Relaxed structures from a DFT study of Ga on Hf's site in HfZrO4 (P-1)

They can include metastable forms and reference structures, such as a clean host or a free molecule. Learned potentials proposed many of the starting structures, and made any amorphous part.

A periodic cell (GaHf23O96Zr24, charge -2, atomic moments summing to 0.8 μB), relaxed in r2SCAN:
144
Lattice="4.2063 -10.4216 -5.2528 -4.2767 -10.3946 5.2606 -6.9153 -0.0147 -10.4522" pbc="T T T"
Zr -3.55 -10.599 -14.173
O -2.626 -9.201 -12.821
O -4.354 -11.339 -12.261
O -4.307 -6.122 -12.261
Zr -0.944 -10.169 -12.005
Hf -3.158 -12.809 -11.554
Hf -3.124 -7.641 -11.57
O -4.868 -13.897 -11.251
O -4.879 -8.682 -11.254
O -6.724 -16.88 -10.563
O -6.721 -11.699 -10.555
O -1.59 -11.7 -10.578
O -6.702 -6.498 -10.563
O -6.647 -1.298 -10.548
O -2.028 -9.134 -10.308
O -3.903 -12.163 -9.643
O -3.887 -6.963 -9.649
Ga -5.504 -18.365 -9.461
Hf -5.626 -13.24 -9.358
Hf -5.607 -8.036 -9.364
Hf -0.466 -8.036 -9.369
Hf -5.597 -2.828 -9.361
Zr -7.816 -15.887 -8.915
Zr -2.725 -15.855 -8.944
Zr -7.851 -10.642 -8.908
Zr -2.701 -10.644 -8.939
Zr -7.827 -5.437 -8.922
Zr -2.692 -5.45 -8.949
O -4.465 -14.762 -8.658
O -4.435 -9.548 -8.653
O 0.696 -9.55 -8.667
O -4.419 -4.344 -8.658
O -1.126 -11.777 -7.964
O -6.233 -6.569 -7.954
O -1.107 -6.571 -7.964
O -6.276 -17.048 -7.945
O -6.25 -11.775 -7.945
O -6.214 -1.386 -7.937
O -6.762 -14.266 -7.711
O -1.626 -14.259 -7.726
O -6.736 -9.064 -7.713
O -1.612 -9.062 -7.715
O -6.73 -3.864 -7.712
O -3.432 -16.487 -7.012
O -8.562 -11.298 -6.999
O -3.426 -11.29 -7.013
O 1.705 -11.294 -7.04
O -8.536 -6.077 -7.007
O -3.406 -6.087 -7.019
Zr -5.189 -15.428 -6.744
Zr -5.161 -10.194 -6.729
Zr -0.021 -10.191 -6.747
Zr -5.141 -4.986 -6.738
Hf -2.28 -18.004 -6.311
Hf -7.395 -12.799 -6.295
Hf -2.268 -12.812 -6.306
Hf -7.37 -7.595 -6.297
Hf -2.238 -7.599 -6.31
O -3.994 -19.074 -6.006
O -9.109 -13.886 -6.003
O -3.994 -13.878 -6.03
O -9.067 -8.666 -6.033
O -3.955 -8.676 -6.025
O 1.171 -8.678 -6.041
O -3.946 -3.465 -6.032
O -5.836 -16.904 -5.317
O -0.708 -16.894 -5.343
O -5.831 -11.691 -5.327
O -0.696 -11.693 -5.342
O -5.772 -6.481 -5.335
O -0.673 -6.487 -5.345
O -6.309 -14.347 -5.094
O -1.166 -14.337 -5.108
O -6.274 -9.125 -5.097
O -1.158 -9.136 -5.106
O -6.264 -3.926 -5.096
O -1.136 -3.929 -5.116
O -3.024 -17.352 -4.407
O -8.146 -12.158 -4.391
O -3.021 -12.155 -4.41
O 2.128 -12.141 -4.44
O 2.13 -6.955 -4.431
O -8.067 -6.939 -4.408
O -2.99 -6.949 -4.409
O -2.979 -1.738 -4.423
Hf -4.75 -13.219 -4.128
Hf 0.42 -13.217 -4.146
Hf -4.718 -8.021 -4.127
Hf 0.423 -8.031 -4.145
Hf -4.699 -2.809 -4.131
Zr -1.833 -15.838 -3.692
Zr -7.016 -10.593 -3.683
Zr -1.816 -10.639 -3.703
Zr -1.794 -5.426 -3.705
O -3.569 -14.732 -3.418
O 1.567 -14.743 -3.446
O -8.738 -9.496 -3.394
O -3.548 -9.534 -3.42
O 1.573 -9.548 -3.442
O -3.53 -4.329 -3.425
O -0.247 -16.972 -2.731
O -5.378 -11.752 -2.713
O -0.238 -11.772 -2.725
O -5.335 -6.557 -2.71
O -0.221 -6.571 -2.73
O -0.765 -19.455 -2.497
O -0.739 -14.259 -2.489
O -5.873 -14.248 -2.473
O -0.729 -9.058 -2.489
O -5.857 -9.042 -2.475
O -0.702 -3.851 -2.492
O -2.558 -16.487 -1.781
O -7.684 -11.27 -1.77
O -2.542 -11.284 -1.782
O -2.52 -6.074 -1.782
Zr -4.278 -15.388 -1.498
Zr 0.84 -15.398 -1.506
Zr -4.278 -10.186 -1.504
Zr 0.871 -10.194 -1.522
Zr -4.253 -4.969 -1.498
Zr 0.897 -4.989 -1.532
Hf -6.506 -12.776 -1.068
Hf -1.366 -12.801 -1.072
Hf -1.353 -7.595 -1.078
Hf -1.322 -2.369 -1.068
Hf -1.354 -18.004 -1.04
O -3.09 -13.867 -0.786
O -3.081 -8.663 -0.795
O -3.05 -3.454 -0.796
O -4.933 -11.681 -0.091
O -0.281 -19.509 0.142
O -0.278 -14.319 0.131
O -5.399 -9.121 0.137
O -0.277 -9.129 0.128
O -0.242 -3.927 0.119
O -2.125 -12.144 0.824
O -2.107 -6.944 0.822
Hf -3.836 -13.228 1.123
Hf -3.83 -8.018 1.116
Zr -6.048 -10.62 1.561
O -2.668 -14.741 1.816
O -2.666 -9.53 1.811
O -4.475 -11.76 2.531
Zr -3.378 -10.139 3.771

A periodic cell (GaHf11O48Zr12, charge +1), relaxed in r2SCAN:
72
Lattice="-6.0065 5.1987 -5.2178 -6.0416 -5.2094 -5.2139 -3.3502 0.0228 10.493" pbc="T T T"
O -8.604 -0.793 -7.143
Zr -10.339 0.158 -6.58
Hf -7.394 -2.365 -6.325
Hf -7.382 2.798 -6.287
O -9.096 1.719 -6.041
O -10.954 -1.287 -5.264
O -6.2 -3.813 -5.11
O -6.264 1.292 -5.1
O -11.39 1.278 -5.004
O -8.18 -1.652 -4.49
O -8.111 3.513 -4.42
Hf -9.829 -2.821 -4.095
Ga -4.808 -2.564 -4.136
Hf -9.804 2.409 -4.095
Zr -6.933 -0.22 -3.702
Zr -12.071 -0.217 -3.592
O -8.63 0.914 -3.381
O -5.369 -1.376 -2.726
O -10.486 -1.35 -2.68
O -5.279 3.859 -2.7
O -5.829 1.355 -2.472
O -5.712 -3.906 -2.426
O -10.926 1.368 -2.409
O -12.857 -0.989 -1.783
O -7.669 -0.942 -1.819
O -2.538 -0.898 -1.81
O -7.618 4.304 -1.823
Zr -9.341 0.225 -1.479
Zr -4.247 0.223 -1.495
Zr -14.576 0.188 -1.424
Hf -6.454 -2.403 -1.063
Hf -6.47 2.814 -1.06
O -3.042 1.742 -0.786
O -8.121 -3.549 -0.682
O -8.133 1.713 -0.736
O -12.991 1.35 -0.479
O -10.032 -1.284 -0.078
O -4.914 -1.284 -0.096
O -10.418 1.285 0.176
O -5.354 1.289 0.159
O -12.353 -1.732 0.84
O -7.26 -1.679 0.784
O -7.258 3.564 0.798
O -13.043 0.996 0.99
Hf -8.928 -2.824 1.149
Hf -8.9 2.401 1.155
Zr -11.111 -0.235 1.482
Zr -6.035 -0.236 1.548
Zr -0.837 -0.168 1.529
O -7.717 0.929 1.886
O -2.542 0.97 1.862
O -7.683 -4.156 2.068
O -9.609 -1.344 2.521
O -4.434 -1.333 2.531
O -9.571 3.874 2.56
O -10.102 -3.851 2.798
O -4.902 1.342 2.774
O -10.085 1.36 2.77
O -6.818 -1.005 3.417
Zr -3.314 0.234 3.738
Zr -8.481 0.239 3.76
Hf -5.517 -2.346 4.21
Hf -5.57 2.799 4.175
O -7.254 1.679 4.511
O -9.157 -1.242 5.143
O -4.02 -1.278 5.151
O -9.145 3.944 5.186
O -4.443 1.278 5.39
O -6.421 -1.689 6.011
Hf -8.038 2.4 6.374
Zr -5.192 -0.222 6.781
O -6.87 0.915 7.103

A periodic cell (GaHf11O48Zr12, charge +1), relaxed in r2SCAN:
72
Lattice="-6.0065 5.1987 -5.2178 -6.0416 -5.2094 -5.2139 -3.3502 0.0228 10.493" pbc="T T T"
O -8.51 -0.857 -6.981
Zr -10.199 0.225 -6.734
Hf -7.339 2.803 -6.323
Hf -7.267 -2.364 -6.247
O -9.061 1.741 -6.008
O -10.909 -1.248 -5.311
O -6.196 -3.916 -5.083
O -11.394 1.307 -5.067
O -6.277 1.301 -5.098
O -8.116 -1.703 -4.401
O -8.111 3.488 -4.42
Hf -9.832 -2.767 -4.075
Hf -9.827 2.411 -4.134
Zr -12.056 -0.21 -3.669
Zr -6.982 -0.182 -3.722
O -8.645 0.88 -3.44
O -5.484 -2.449 -2.797
O -10.433 -1.326 -2.669
O -5.345 3.847 -2.729
O -5.784 1.286 -2.459
O -10.905 1.37 -2.472
O -6.002 -3.805 -2.374
O -12.764 -0.879 -1.762
O -2.529 -0.886 -1.794
O -7.507 -0.814 -1.779
O -7.576 4.415 -1.77
Zr -14.503 0.209 -1.482
Zr -9.359 0.232 -1.468
Zr -4.127 0.339 -1.421
Hf -6.448 2.844 -1.067
Hf -6.58 -2.381 -0.876
O -8.171 1.773 -0.81
O -2.983 1.786 -0.764
O -8.28 -3.408 -0.732
O -4.931 -1.22 -0.145
O -10.026 -1.254 -0.047
O -10.485 1.292 0.139
O -5.333 1.348 0.159
O -7.191 3.475 0.818
O -12.344 -1.748 0.887
O -7.255 -1.722 0.932
Hf -8.924 2.411 1.111
Hf -9.015 -2.817 1.192
Zr -0.912 -0.213 1.463
Zr -11.193 -0.175 1.569
Zr -6.027 -0.155 1.558
O -7.803 -4.348 1.795
O -12.983 0.85 1.813
O -7.756 0.908 1.827
O -2.638 0.896 1.797
O -4.434 -1.324 2.491
O -9.571 3.862 2.524
O -9.577 -1.333 2.592
O -10.096 -3.831 2.805
O -10.066 1.372 2.767
O -4.929 1.392 2.77
O -6.708 -0.804 3.48
Zr -3.346 0.241 3.732
Zr -8.463 0.244 3.767
Hf -5.541 -2.353 4.126
Hf -5.562 2.834 4.199
O -7.256 -3.45 4.316
O -7.293 1.773 4.475
O -3.988 -1.26 5.117
O -9.131 3.936 5.14
O -9.08 -1.217 5.236
O -4.515 1.285 5.397
Ga -7.852 -2.879 6.044
O -6.313 -1.757 6.041
Hf -8.035 2.41 6.361
Zr -5.173 -0.239 6.76
O -6.903 0.855 7.088

A periodic cell (GaHf11O48Zr12, charge +1), relaxed in HSE06:
72
Lattice="-6.0065 5.1987 -5.2178 -6.0416 -5.2094 -5.2139 -3.3502 0.0228 10.493" pbc="T T T"
O -8.589 -0.903 -7.069
Zr -10.287 0.223 -6.73
Hf -7.328 -2.36 -6.319
Hf -7.393 2.788 -6.298
O -9.07 1.696 -5.99
O -10.932 -1.29 -5.323
O -5.958 -3.845 -5.078
O -6.273 1.297 -5.096
O -11.36 1.259 -5.026
O -8.135 -1.706 -4.477
O -8.136 3.559 -4.46
Hf -9.808 -2.84 -4.136
Hf -9.777 2.388 -4.108
Ga -4.673 -2.752 -3.987
Zr -11.952 -0.256 -3.67
Zr -6.9 -0.268 -3.723
O -8.581 0.902 -3.37
O -5.354 -1.458 -2.754
O -10.483 -1.343 -2.718
O -5.351 3.83 -2.721
O -10.877 1.342 -2.462
O -5.799 1.307 -2.465
O -5.926 -3.961 -2.347
O -2.572 -0.963 -1.921
O -7.679 -0.969 -1.838
O -12.816 -0.835 -1.778
O -7.696 4.255 -1.847
Zr -14.62 0.11 -1.45
Zr -9.325 0.223 -1.496
Zr -4.236 0.193 -1.511
Hf -6.464 2.825 -1.078
Hf -6.489 -2.424 -1.038
O -2.963 1.623 -0.765
O -8.156 1.704 -0.733
O -8.148 -3.613 -0.569
O -10.056 -1.269 -0.096
O -4.936 -1.278 -0.118
O -10.531 1.299 0.121
O -5.346 1.288 0.129
O -12.387 -1.697 0.829
O -7.297 -1.639 0.8
O -7.263 3.615 0.801
Hf -9.048 -2.708 1.113
Hf -8.943 2.398 1.11
Zr -6.061 -0.187 1.523
Zr -0.86 -0.169 1.561
Zr -11.259 -0.147 1.556
O -12.963 0.952 1.83
O -7.736 0.962 1.847
O -2.542 0.969 1.899
O -7.529 -3.977 2.119
O -9.636 -1.283 2.52
O -4.466 -1.33 2.497
O -9.574 3.909 2.513
O -10.065 -3.875 2.742
O -4.894 1.371 2.745
O -10.077 1.388 2.752
O -7.425 -3.387 3.43
O -6.737 -0.786 3.432
Zr -3.34 0.248 3.729
Zr -8.494 0.255 3.741
Hf -5.544 -2.332 4.065
Hf -5.603 2.826 4.16
O -7.322 1.777 4.459
O -4.07 -1.25 5.115
O -9.188 -1.183 5.103
O -9.178 3.956 5.17
O -4.52 1.298 5.366
O -6.465 -1.831 5.883
Hf -8.053 2.394 6.364
Zr -5.242 -0.265 6.713
O -6.88 0.87 7.051

A periodic cell (GaHf11O48Zr12, charge -1), relaxed in HSE06:
72
Lattice="-6.0065 5.1987 -5.2178 -6.0416 -5.2094 -5.2139 -3.3502 0.0228 10.493" pbc="T T T"
O -8.568 -0.887 -7.047
Zr -10.277 0.254 -6.727
Hf -7.344 -2.38 -6.291
Hf -7.337 2.827 -6.29
O -9.048 1.722 -5.985
O -10.942 -1.268 -5.32
O -6.249 1.277 -5.09
O -6.202 -3.862 -5.026
O -11.355 1.286 -5.022
O -8.138 -1.709 -4.433
O -8.079 3.503 -4.413
Hf -9.839 -2.825 -4.12
Hf -9.773 2.383 -4.095
Zr -6.878 -0.283 -3.697
Zr -12.053 -0.214 -3.666
O -8.595 0.875 -3.376
O -5.339 -1.503 -2.786
O -10.475 -1.348 -2.705
O -5.336 3.812 -2.718
O -5.804 1.293 -2.472
O -10.913 1.341 -2.437
O -5.964 -4.027 -2.298
O -12.783 -0.868 -1.768
O -7.635 -0.907 -1.802
O -2.522 -0.89 -1.817
O -7.682 4.273 -1.802
Zr -9.346 0.214 -1.486
Zr -4.228 0.198 -1.51
Zr -14.483 0.27 -1.429
Hf -6.459 -2.432 -1.085
Hf -6.458 2.816 -1.076
O -8.223 -3.471 -0.752
O -8.166 1.708 -0.756
O -3.032 1.701 -0.788
O -10.05 -1.256 -0.084
O -4.904 -1.272 -0.118
O -5.358 1.271 0.136
O -10.491 1.288 0.168
O -12.371 -1.701 0.839
O -7.23 -1.719 0.821
O -7.204 3.491 0.822
Hf -8.956 -2.798 1.134
Hf -8.928 2.399 1.13
Zr -6.037 -0.226 1.53
Zr -0.847 -0.162 1.543
Zr -11.236 -0.166 1.568
O -7.739 0.898 1.841
O -2.607 0.898 1.832
O -7.758 -4.304 1.855
O -12.959 0.958 1.867
O -9.614 -1.313 2.52
O -4.461 -1.337 2.507
O -9.564 3.876 2.538
O -10.06 -3.839 2.81
O -10.056 1.369 2.782
O -4.922 1.353 2.758
O -6.766 -0.864 3.427
Zr -8.482 0.237 3.742
Zr -3.337 0.23 3.724
Hf -5.575 -2.369 4.166
Hf -5.563 2.832 4.168
O -7.276 -3.448 4.452
O -7.288 1.743 4.463
O -4 -1.255 5.131
O -9.142 -1.22 5.124
O -9.117 3.981 5.158
O -4.488 1.285 5.391
O -6.323 -1.691 6.041
Ga -7.939 -2.729 6.242
Hf -8.039 2.395 6.363
Zr -5.145 -0.226 6.777
O -6.85 0.9 7.087

A periodic cell (GaHf11O48Zr12, charge -2, net moment 1 μB), relaxed in HSE06:
72
Lattice="-6.0065 5.1987 -5.2178 -6.0416 -5.2094 -5.2139 -3.3502 0.0228 10.493" pbc="T T T"
O -8.552 -0.908 -7.025
Zr -10.258 0.238 -6.733
Hf -7.344 -2.41 -6.279
Hf -7.328 2.832 -6.281
O -9.043 1.73 -5.986
O -10.946 -1.265 -5.318
O -6.433 -4.052 -5.238
O -6.246 1.295 -5.076
O -11.344 1.286 -5.019
O -8.131 -1.739 -4.4
O -8.062 3.5 -4.407
Hf -9.836 -2.829 -4.128
Hf -9.767 2.386 -4.092
Zr -6.881 -0.277 -3.684
Zr -12.052 -0.216 -3.664
O -8.595 0.882 -3.369
O -10.49 -1.353 -2.712
O -5.315 3.851 -2.721
O -5.399 -1.259 -2.581
O -5.809 1.367 -2.474
O -10.915 1.336 -2.442
O -5.94 -3.989 -2.315
O -7.726 -0.956 -1.803
O -12.791 -0.887 -1.771
O -2.51 -0.873 -1.802
O -7.671 4.274 -1.806
Zr -9.351 0.209 -1.486
Zr -4.254 0.195 -1.506
Zr -14.516 0.258 -1.452
Hf -6.44 -2.397 -1.071
Hf -6.453 2.83 -1.08
O -8.197 -3.487 -0.754
O -8.158 1.703 -0.753
O -3.09 1.76 -0.808
O -10.043 -1.278 -0.094
O -4.873 -1.274 -0.049
O -5.381 1.257 0.143
O -10.475 1.271 0.173
O -12.337 -1.742 0.849
O -7.222 -1.71 0.819
O -7.203 3.488 0.827
Hf -8.949 -2.807 1.112
Hf -8.92 2.39 1.13
Zr -0.835 -0.151 1.516
Zr -11.182 -0.217 1.589
Zr -6.028 -0.227 1.554
O -7.75 -4.305 1.846
O -7.733 0.893 1.848
O -2.615 0.886 1.824
O -12.86 0.858 1.897
O -9.574 -1.328 2.517
O -4.453 -1.35 2.532
O -9.558 3.873 2.543
O -10.061 -3.821 2.722
O -4.921 1.347 2.755
O -10.042 1.367 2.794
O -6.765 -0.883 3.449
Zr -3.322 0.229 3.721
Zr -8.493 0.23 3.763
Hf -5.555 -2.377 4.166
Hf -5.573 2.826 4.162
O -7.266 -3.49 4.439
O -7.278 1.724 4.47
O -3.952 -1.26 5.127
O -9.235 -1.167 5.105
O -9.066 3.928 5.16
O -4.476 1.274 5.357
O -6.213 -1.712 6.045
Ga -7.767 -2.8 6.282
Hf -8.035 2.401 6.375
Zr -5.123 -0.197 6.787
O -6.857 0.875 7.075

A periodic cell (GaHf11O48Zr12, charge -3), relaxed in HSE06:
72
Lattice="-6.0065 5.1987 -5.2178 -6.0416 -5.2094 -5.2139 -3.3502 0.0228 10.493" pbc="T T T"
O -8.533 -0.925 -7.003
Zr -10.237 0.231 -6.756
Hf -7.335 -2.413 -6.284
Hf -7.321 2.844 -6.285
O -9.039 1.74 -5.999
O -6.499 -4.105 -5.304
O -10.939 -1.261 -5.322
O -6.248 1.329 -5.078
O -11.338 1.295 -5.017
O -8.12 -1.761 -4.381
O -8.051 3.499 -4.406
Hf -9.831 -2.826 -4.134
Hf -9.768 2.395 -4.099
Zr -6.897 -0.258 -3.683
Zr -12.046 -0.214 -3.677
O -8.595 0.882 -3.385
O -10.486 -1.356 -2.722
O -5.305 3.853 -2.725
O -5.463 -1.173 -2.496
O -10.901 1.33 -2.466
O -5.809 1.397 -2.488
O -5.968 -4.017 -2.271
O -7.764 -0.962 -1.8
O -12.78 -0.891 -1.783
O -2.509 -0.865 -1.803
O -7.661 4.278 -1.814
Zr -9.359 0.209 -1.492
Zr -4.252 0.204 -1.506
Zr -14.506 0.266 -1.474
Hf -6.447 -2.394 -1.066
Hf -6.45 2.836 -1.088
O -8.215 -3.469 -0.783
O -8.154 1.709 -0.776
O -3.106 1.787 -0.825
O -10.042 -1.286 -0.109
O -4.859 -1.274 -0.03
O -5.384 1.257 0.134
O -10.468 1.265 0.155
O -7.212 -1.727 0.828
O -7.179 3.463 0.829
O -12.31 -1.78 0.85
Hf -8.953 -2.81 1.094
Hf -8.923 2.401 1.106
Zr -0.821 -0.141 1.504
Zr -11.173 -0.225 1.59
Zr -6.028 -0.222 1.553
O -7.776 -4.352 1.773
O -7.742 0.885 1.815
O -2.622 0.869 1.799
O -12.843 0.745 1.895
O -9.551 -1.332 2.505
O -4.456 -1.349 2.534
O -9.556 3.869 2.541
O -10.051 -3.804 2.694
O -4.923 1.346 2.738
O -10.049 1.376 2.779
O -6.761 -0.853 3.451
Zr -8.5 0.25 3.743
Zr -3.317 0.221 3.71
Hf -5.582 -2.384 4.169
Hf -5.569 2.822 4.15
O -7.249 -3.498 4.297
O -7.284 1.738 4.449
O -3.872 -1.252 5.112
O -9.318 -1.079 5.058
O -9.045 3.931 5.162
O -4.484 1.266 5.334
O -6.113 -1.715 6.02
Ga -7.888 -2.749 6.351
Hf -8.028 2.407 6.368
Zr -5.115 -0.203 6.77
O -6.873 0.854 7.057

A periodic cell (GaHf11O48Zr12, net moment 1 μB), relaxed in HSE06:
72
Lattice="-6.0065 5.1987 -5.2178 -6.0416 -5.2094 -5.2139 -3.3502 0.0228 10.493" pbc="T T T"
O -8.565 -0.883 -7.081
Zr -10.312 0.193 -6.645
Hf -7.376 -2.388 -6.294
Hf -7.345 2.826 -6.295
O -9.071 1.71 -6.05
O -10.945 -1.288 -5.296
O -6.243 1.287 -5.095
O -6.206 -3.845 -5.008
O -11.352 1.265 -5.008
O -8.149 -1.699 -4.445
O -8.089 3.495 -4.428
Hf -9.838 -2.838 -4.104
Hf -9.785 2.396 -4.103
Zr -6.905 -0.26 -3.699
Zr -12.059 -0.227 -3.639
O -8.614 0.882 -3.389
O -5.362 -1.493 -2.806
O -10.475 -1.357 -2.687
O -5.308 3.832 -2.708
O -5.807 1.307 -2.478
O -10.916 1.339 -2.432
O -5.925 -4.054 -2.284
O -12.788 -0.881 -1.762
O -7.637 -0.912 -1.81
O -2.527 -0.886 -1.819
O -7.683 4.256 -1.812
Zr -9.342 0.214 -1.496
Zr -4.231 0.2 -1.515
Zr -14.488 0.261 -1.418
Hf -6.456 -2.437 -1.097
Hf -6.472 2.8 -1.07
O -8.168 1.701 -0.753
O -3.04 1.697 -0.778
O -8.204 -3.5 -0.748
O -10.024 -1.274 -0.071
O -4.906 -1.283 -0.132
O -5.358 1.262 0.141
O -10.485 1.265 0.17
O -7.219 -1.73 0.813
O -12.39 -1.619 0.834
O -7.21 3.488 0.821
Hf -8.921 -2.833 1.131
Hf -8.927 2.403 1.13
Zr -6.042 -0.233 1.529
Zr -11.088 -0.24 1.558
Zr -0.856 -0.165 1.551
O -7.743 0.898 1.849
O -2.599 0.9 1.843
O -7.748 -4.312 1.878
O -12.936 1.073 1.857
O -9.583 -1.336 2.519
O -4.465 -1.343 2.5
O -9.57 3.864 2.547
O -10.058 -3.847 2.821
O -4.921 1.348 2.765
O -10.069 1.352 2.774
O -6.768 -0.874 3.436
Zr -3.34 0.217 3.726
Zr -8.458 0.259 3.747
Hf -5.576 -2.38 4.17
Hf -5.554 2.831 4.171
O -7.285 -3.454 4.487
O -7.272 1.75 4.482
O -4.013 -1.266 5.137
O -9.153 -1.21 5.113
O -9.129 3.988 5.168
O -4.48 1.287 5.397
O -6.339 -1.688 6.047
Ga -8.031 -2.575 6.147
Hf -8.037 2.406 6.369
Zr -5.147 -0.218 6.787
O -6.84 0.923 7.089

A periodic cell (GaHf11O48Zr12, charge +1), relaxed in DD-RSH-CAM:
72
Lattice="-6.0065 5.1987 -5.2178 -6.0416 -5.2094 -5.2139 -3.3502 0.0228 10.493" pbc="T T T"
O -8.6 -0.913 -7.086
Zr -10.285 0.223 -6.726
Hf -7.334 -2.356 -6.322
Hf -7.4 2.787 -6.295
O -9.062 1.68 -5.971
O -10.945 -1.288 -5.329
O -5.942 -3.847 -5.068
O -6.261 1.303 -5.088
O -11.352 1.26 -5.018
O -8.144 -1.692 -4.489
O -8.145 3.57 -4.471
Hf -9.803 -2.839 -4.132
Hf -9.775 2.388 -4.104
Ga -4.666 -2.756 -3.981
Zr -11.959 -0.258 -3.672
Zr -6.904 -0.267 -3.725
O -8.569 0.914 -3.353
O -5.365 -1.461 -2.767
O -10.497 -1.34 -2.724
O -5.364 3.832 -2.728
O -10.861 1.339 -2.455
O -5.782 1.303 -2.457
O -5.916 -3.968 -2.338
O -7.686 -0.978 -1.856
O -2.58 -0.971 -1.933
O -7.703 4.25 -1.86
O -12.836 -0.861 -1.808
Zr -14.623 0.105 -1.452
Zr -9.32 0.223 -1.497
Zr -4.229 0.196 -1.507
Hf -6.467 2.824 -1.08
Hf -6.493 -2.424 -1.042
O -2.956 1.615 -0.749
O -8.149 1.692 -0.721
O -8.144 -3.62 -0.56
O -10.064 -1.272 -0.102
O -4.947 -1.277 -0.127
O -10.518 1.298 0.129
O -5.333 1.287 0.137
O -12.4 -1.672 0.806
O -7.304 -1.624 0.781
O -7.267 3.619 0.783
Hf -9.044 -2.704 1.112
Hf -8.938 2.399 1.109
Zr -6.066 -0.187 1.521
Zr -0.864 -0.168 1.563
Zr -11.262 -0.145 1.557
O -12.95 0.965 1.856
O -7.727 0.975 1.862
O -2.532 0.981 1.915
O -7.518 -3.966 2.131
O -9.649 -1.28 2.512
O -4.481 -1.33 2.491
O -9.587 3.915 2.505
O -10.046 -3.873 2.751
O -10.064 1.388 2.761
O -4.881 1.367 2.752
O -6.755 -0.804 3.409
O -7.403 -3.421 3.451
Zr -8.493 0.258 3.741
Zr -3.336 0.251 3.731
Hf -5.548 -2.331 4.06
Hf -5.606 2.824 4.159
O -7.306 1.751 4.482
O -9.211 -1.171 5.091
O -4.084 -1.245 5.108
O -9.192 3.958 5.161
O -4.51 1.301 5.372
O -6.473 -1.824 5.873
Hf -8.048 2.394 6.365
Zr -5.245 -0.264 6.711
O -6.862 0.887 7.072

A periodic cell (GaHf11O48Zr12, charge -1), relaxed in DD-RSH-CAM:
72
Lattice="-6.0065 5.1987 -5.2178 -6.0416 -5.2094 -5.2139 -3.3502 0.0228 10.493" pbc="T T T"
O -8.582 -0.901 -7.069
Zr -10.271 0.252 -6.723
Hf -7.347 -2.377 -6.295
Hf -7.344 2.828 -6.291
O -9.04 1.705 -5.966
O -10.956 -1.272 -5.329
O -6.235 1.282 -5.08
O -6.182 -3.853 -5.009
O -11.341 1.288 -5.009
O -8.146 -1.69 -4.455
O -8.094 3.528 -4.438
Hf -9.832 -2.822 -4.115
Hf -9.764 2.383 -4.091
Zr -6.88 -0.284 -3.7
Zr -12.059 -0.216 -3.666
O -8.58 0.895 -3.355
O -5.354 -1.518 -2.807
O -10.491 -1.345 -2.715
O -5.352 3.807 -2.728
O -5.787 1.282 -2.461
O -10.896 1.338 -2.428
O -5.958 -4.048 -2.275
O -12.797 -0.887 -1.789
O -7.648 -0.933 -1.83
O -2.535 -0.907 -1.839
O -7.698 4.253 -1.824
Zr -9.338 0.214 -1.49
Zr -4.216 0.203 -1.508
Zr -14.474 0.272 -1.428
Hf -6.465 -2.436 -1.088
Hf -6.463 2.815 -1.079
O -3.018 1.683 -0.762
O -8.21 -3.499 -0.728
O -8.153 1.685 -0.732
O -10.059 -1.259 -0.099
O -4.919 -1.271 -0.135
O -5.344 1.273 0.149
O -10.482 1.291 0.179
O -12.384 -1.677 0.815
O -7.243 -1.696 0.795
O -7.22 3.513 0.797
Hf -8.95 -2.797 1.137
Hf -8.924 2.398 1.134
Zr -6.044 -0.227 1.531
Zr -0.848 -0.161 1.547
Zr -11.24 -0.166 1.569
O -7.737 -4.277 1.881
O -7.723 0.92 1.863
O -2.589 0.921 1.856
O -12.952 0.977 1.884
O -9.626 -1.311 2.51
O -4.478 -1.335 2.493
O -9.585 3.877 2.526
O -10.039 -3.839 2.826
O -10.044 1.367 2.791
O -4.906 1.352 2.767
O -6.786 -0.887 3.405
Zr -8.479 0.241 3.74
Zr -3.334 0.228 3.722
Hf -5.584 -2.369 4.163
Hf -5.566 2.832 4.165
O -7.267 -3.465 4.484
O -7.273 1.723 4.486
O -4.02 -1.258 5.124
O -9.159 -1.214 5.109
O -9.131 3.985 5.148
O -4.474 1.288 5.403
O -6.349 -1.67 6.019
Ga -7.925 -2.735 6.242
Hf -8.032 2.393 6.366
Zr -5.154 -0.226 6.777
O -6.83 0.923 7.109
